Relaxed point defects in Sm3IrIn5 (P-62m)

Each is one defect in a periodic cell, named by the atoms that it adds and removes. Nearby atoms may have rearranged, and its site needn't be the most stable one. Unless it was free, the lattice is the bulk crystal's, which may come from another functional.

One Sm vacancy (In30Ir6Sm17), relaxed in r2SCAN:
53
Lattice="7.5263 0 -9.1157 -3.7631 6.5179 -9.1157 0 0 27.3472" pbc="T T T"
In 2.861 5.011 -11.326
In 0.006 4.402 -6.928
In 2.873 5.014 -6.894
In 6.616 1.534 -6.829
In 3.76 2.181 -6.828
Sm 1.466 2.548 -4.562
Sm -2.293 4.002 -4.568
Sm 4.584 0 -4.522
Ir 7.494 0 -4.544
Sm 5.228 3.958 -4.54
In 0.009 4.35 -2.289
In 2.884 4.976 -2.273
In 6.625 1.507 -2.211
In 3.759 2.119 -2.184
Sm 1.437 2.53 0.005
Sm -2.271 3.988 -0.002
In 6.636 1.504 2.222
In 3.769 2.116 2.188
In 1.738 0 2.262
In 0.002 4.342 2.287
In 2.885 4.97 2.273
Sm 4.618 0 4.529
Sm 1.47 2.516 4.548
Sm 5.229 3.97 4.553
In 1.78 0 6.807
In 3.772 2.168 6.826
In 0.004 4.327 6.831
In 2.866 4.981 6.831
Ir 0.126 0 9.123
Sm 4.602 0 9.117
Sm 1.492 2.53 9.114
Sm -2.282 3.969 9.115
Sm 5.201 3.988 9.121
In 1.791 0 11.439
In 3.765 2.176 11.402
In -0.003 4.337 11.403
In 2.853 4.983 11.402
Ir 0.012 0 13.674
Sm 4.598 0 13.67
Ir 7.518 0 13.667
Sm 1.465 2.56 13.692
In 6.629 1.537 15.946
In 3.767 2.191 15.947
In 1.781 0 15.956
In -0.879 1.542 15.959
In -0.004 4.399 16.047
Ir 0 0 18.23
Sm 4.559 0 18.227
Ir 7.485 0 18.233
Sm 1.482 2.549 18.231
In 1.774 0 20.505
In -0.878 1.548 20.504
In 1.74 0 25.083
